Relaxed structures from a DFT study of gaseous Al(OAc)3; name: tris(acetato)aluminium

They can include metastable forms and fragments. An ion may have rearranged or come apart. Learned potentials proposed many of the starting structures.

The neutral form of Al(OAc)3 (1 Al, 6 C, 9 H and 6 O atoms, singlet), relaxed in ωB97X-D3(BJ):
22
pbc="F F F"
Al 0.017 0.022 -0.012
O -0.271 1.91 -0.219
C 0.877 2.094 0.304
C 1.421 3.464 0.552
O 1.515 1.041 0.632
H 2.516 3.438 0.614
H 1.083 4.154 -0.232
H 1.02 3.817 1.516
O 0.457 -1.671 0.787
C -0.302 -1.354 1.76
C -0.548 -2.28 2.909
O -0.866 -0.214 1.679
H -1.438 -2.883 2.67
H -0.755 -1.707 3.822
H 0.306 -2.954 3.047
O -1.391 -0.61 -1.157
C -0.529 -0.688 -2.092
C -0.881 -1.199 -3.454
O 0.657 -0.336 -1.789
H -1.929 -0.971 -3.687
H -0.756 -2.293 -3.445
H -0.204 -0.777 -4.207

The cation of Al(OAc)3 (1 Al, 6 C, 9 H and 6 O atoms, charge +1, doublet), relaxed in ωB97X-D3(BJ):
22
pbc="F F F"
Al 0.014 0.364 0.392
O -0.549 2.151 0.311
C 0.682 2.475 0.422
C 1.163 3.877 0.487
O 1.483 1.461 0.505
H 2.119 3.971 -0.044
H 0.407 4.564 0.09
H 1.344 4.116 1.548
O 0.685 -1.355 0.855
C -0.265 -1.419 1.716
C -0.447 -2.556 2.652
O -1.031 -0.385 1.719
H -1.512 -2.697 2.877
H 0.066 -2.291 3.591
H 0.013 -3.466 2.248
O -0.44 -0.096 -1.338
C -0.381 -1.18 -1.96
C -0.769 -1.311 -3.403
O 0.008 -2.278 -1.433
H -0.107 -0.642 -3.975
H -1.809 -0.961 -3.492
H -0.675 -2.342 -3.769

The anion of Al(OAc)3 (1 Al, 6 C, 9 H and 6 O atoms, charge -1, doublet), relaxed in ωB97X-D3(BJ):
22
pbc="F F F"
Al 0.301 0.773 0.263
O 1.873 1.601 0.366
C 1.157 2.774 0.543
C 1.639 3.98 -0.214
O -0.192 2.474 0.445
H 1.049 4.868 0.062
H 2.702 4.169 0.002
H 1.531 3.819 -1.309
O -0.219 -0.299 1.579
C -0.171 -1.61 1.557
C -1.204 -2.265 2.453
O 0.605 -2.261 0.872
H -1.235 -1.766 3.433
H -0.995 -3.336 2.567
H -2.186 -2.129 1.973
O -1.994 -1.04 -0.906
C -0.924 -0.979 -1.492
C -0.521 -1.989 -2.549
O -0.006 -0.067 -1.269
H -1.383 -2.598 -2.853
H 0.251 -2.637 -2.104
H -0.076 -1.481 -3.417
